Relaxed structures from a DFT study of a free-standing (100) film of 6 cation layers cut from monoclinic (P21/c) Hf0.5Zr0.5O2; Hf and Zr in alternate planes, with 1 × (O replaced by NH) on each face per 27 Å² cell

They can include metastable forms, forms that only their symmetry keeps from distorting, and reference structures, such as a clean host or a free molecule. Many lattices were held, and may come from another functional. Learned potentials proposed many of the starting structures, and made any amorphous part.

A film (2 H, 6 Hf, 2 N, 22 O and 6 Zr atoms), relaxed in r2SCAN+rVV10:
38
Lattice="5.2088 0 0 0 5.2685 0 0 0 30.1" pbc="T T F"
H 0.731 0.967 6.993
O 1.067 1.461 7.743
O 1.317 4.144 7.765
Zr 2.249 0.145 9.003
Hf 0.287 2.992 9.014
O 3.889 4.171 9.589
O 3.878 1.563 9.671
O 1.347 1.645 10.262
N 1.244 4.254 10.359
Zr 4.979 0.321 11.146
Hf 2.815 2.934 11.134
O 4.424 2.143 12.149
O 3.413 4.73 12.117
O 0.8 0.257 12.935
O 1.824 2.851 12.917
Hf 0.233 2.058 13.929
Zr 2.399 4.691 13.919
O 3.878 0.73 14.779
O 3.974 3.349 14.772
O 1.37 0.841 15.322
O 1.274 3.46 15.316
Hf 2.838 2.132 16.165
Zr 5.003 4.767 16.175
O 4.43 1.339 17.177
O 3.405 3.932 17.16
O 1.82 2.046 17.945
O 0.808 4.727 17.978
Zr 2.374 3.868 18.949
Hf 0.212 1.255 18.96
N 3.849 5.203 19.735
O 3.952 2.543 19.832
O 1.273 2.626 20.423
O 1.286 0.018 20.506
Hf 2.893 1.197 21.081
Zr 4.854 4.045 21.091
O 3.926 0.047 22.329
O 3.67 2.73 22.35
H 3.338 3.216 23.107

A film (2 H, 6 Hf, 2 N, 22 O and 6 Zr atoms), relaxed in r2SCAN+rVV10:
38
Lattice="5.2088 0 0 0 5.2685 0 0 0 30.1" pbc="T T F"
H 0.731 0.981 6.989
O 1.06 1.465 7.749
O 1.298 4.147 7.772
Zr 2.234 0.144 9.01
Hf 0.272 2.992 9.02
O 3.873 4.17 9.595
O 3.864 1.562 9.677
O 1.332 1.644 10.268
N 1.229 4.252 10.366
Hf 2.8 2.933 11.14
Zr 4.964 0.321 11.152
O 3.398 4.73 12.123
O 4.411 2.144 12.154
O 0.784 0.257 12.944
O 1.81 2.851 12.922
Hf 0.217 2.061 13.935
Zr 2.384 4.693 13.925
O 3.86 0.734 14.779
O 3.958 3.35 14.781
O 1.354 0.846 15.332
O 1.257 3.462 15.319
Hf 2.817 2.137 16.184
Zr 4.985 4.772 16.166
O 4.411 1.331 17.178
O 3.375 3.962 17.155
O 1.812 2.058 17.966
O 0.784 4.726 17.978
Hf 0.206 1.233 18.96
Zr 2.381 3.936 18.954
O 3.956 2.583 19.702
N 3.853 5.215 19.831
O 1.283 2.665 20.421
O 1.283 0.06 20.53
Hf 2.903 1.338 21.04
Zr 4.875 3.932 21.118
O 3.831 2.678 22.236
O 3.905 0.103 22.464
H 4.267 0.716 23.111

A film (2 H, 6 Hf, 2 N, 22 O and 6 Zr atoms), relaxed in r2SCAN+rVV10:
38
Lattice="5.2088 0 0 0 5.2685 0 0 0 30.1" pbc="T T F"
H 1.638 3.453 6.993
O 1.272 4.07 7.635
O 1.208 1.495 7.865
Zr 2.249 0.239 8.983
Hf 0.276 2.833 9.061
O 3.866 4.111 9.571
O 3.867 1.505 9.68
N 1.227 4.223 10.27
O 1.33 1.586 10.398
Zr 4.965 0.235 11.148
Hf 2.789 2.937 11.141
O 4.397 2.112 12.133
O 3.368 4.712 12.124
O 0.748 0.206 12.95
O 1.786 2.837 12.921
Hf 0.191 2.032 13.917
Zr 2.361 4.666 13.935
O 3.838 0.709 14.778
O 3.937 3.322 14.773
O 1.332 0.82 15.324
O 1.235 3.433 15.32
Hf 2.796 2.109 16.18
Zr 4.966 4.745 16.162
O 3.354 3.935 17.149
O 4.392 1.303 17.176
O 1.793 2.027 17.963
O 0.765 4.695 17.974
Zr 2.362 3.903 18.95
Hf 0.186 1.202 18.956
O 3.936 2.551 19.698
N 3.834 5.183 19.827
O 1.264 2.631 20.417
O 1.264 0.025 20.526
Hf 2.883 1.303 21.036
Zr 4.856 3.897 21.114
O 3.815 2.641 22.232
O 3.88 0.066 22.461
H 4.244 0.68 23.107
